Relaxed structures: Im-3m Ta(100) on P63/mmc BaAgP(10-10)

4 cells of Ta(100) on 1 of BaAgP(10-10), with [01-1] along [1-210]; the film is strained by −3.8% and −4.9% in the plane and +5.6% along its normal. The learned potential PET-MAD placed the film on the substrate, for up to three pairs of terminations. DFT then relaxed up to 6 Å on each side of the interface, with the rest of the substrate held and the rest of the film rigid, and the same atoms of each slab alone.

The interface (Ag12Ba12P12Ta28), relaxed in r2SCAN+rVV10:
64
Lattice="4.4837 0 0 0 8.8647 0 0 0 50.4" pbc="T T F"
Ag 2.243 6.646 7.328
P 0.002 6.645 8.293
Ba 2.246 0.033 9.608
Ba 2.241 4.402 9.609
P 0 2.22 10.833
Ag 4.482 6.648 10.867
P 2.24 6.653 12.136
Ag 2.246 2.215 12.184
Ba 0 0 13.462
Ba 0 4.432 13.462
P 2.242 2.216 14.757
Ag 2.242 6.649 14.757
Ag 0 2.216 16.051
P 0 6.649 16.051
Ba 2.242 0 17.345
Ba 2.242 4.432 17.345
P 0 2.216 18.64
Ag 0 6.649 18.64
Ag 2.242 2.216 19.934
P 2.242 6.649 19.934
Ba 0 0 21.228
Ba 0 4.432 21.228
P 2.242 2.216 22.523
Ag 2.242 6.649 22.523
Ag 0 2.216 23.817
P 0 6.649 23.817
Ba 2.242 0 25.111
Ba 2.242 4.432 25.111
P 4.481 2.217 26.45
Ag 4.483 6.65 26.365
Ag 2.24 2.217 27.659
P 2.24 6.65 27.663
Ba 4.481 4.628 29.038
Ba 4.481 8.673 29.04
P 2.227 2.216 30.171
Ag 4.466 2.223 31.313
Ta 2.222 2.227 32.817
Ta 4.457 4.662 32.919
Ta 2.213 6.657 32.859
Ta 4.458 8.651 32.921
Ta 4.462 2.227 34.464
Ta 2.217 4.454 34.566
Ta 2.217 8.862 34.564
Ta 4.458 6.657 34.695
Ta 2.219 2.226 36.216
Ta 4.459 0.034 36.284
Ta 4.459 4.418 36.285
Ta 2.218 6.658 36.33
Ta 2.218 0.009 38.041
Ta 4.46 2.225 38.041
Ta 2.218 4.442 38.041
Ta 4.46 6.658 38.041
Ta 4.457 0.009 39.795
Ta 2.215 2.225 39.795
Ta 4.457 4.441 39.795
Ta 2.215 6.658 39.795
Ta 2.213 0.009 41.537
Ta 4.455 2.225 41.537
Ta 2.213 4.441 41.537
Ta 4.455 6.657 41.537
Ta 4.454 0.01 43.129
Ta 2.212 2.227 43.129
Ta 4.454 4.443 43.129
Ta 2.212 6.659 43.129

The strained slab of Im-3m Ta(100) alone (Ta28), relaxed in r2SCAN+rVV10:
28
Lattice="4.4837 0 0 0 8.8647 0 0 0 24" pbc="T T F"
Ta 4.458 0.013 6.871
Ta 2.216 2.229 6.871
Ta 4.458 4.446 6.871
Ta 2.216 6.662 6.871
Ta 2.217 0.013 8.511
Ta 4.458 2.229 8.511
Ta 2.217 4.445 8.511
Ta 4.459 6.662 8.511
Ta 4.459 0.013 10.222
Ta 2.217 2.229 10.222
Ta 4.459 4.445 10.222
Ta 2.217 6.662 10.222
Ta 2.217 0.013 11.998
Ta 4.459 2.229 11.998
Ta 2.217 4.445 11.998
Ta 4.459 6.661 11.998
Ta 4.456 0.013 13.753
Ta 2.214 2.229 13.753
Ta 4.456 4.445 13.753
Ta 2.214 6.661 13.753
Ta 2.212 0.012 15.494
Ta 4.454 2.228 15.494
Ta 2.212 4.445 15.494
Ta 4.454 6.661 15.494
Ta 4.453 0.014 17.087
Ta 2.211 2.23 17.087
Ta 4.453 4.446 17.087
Ta 2.211 6.662 17.087
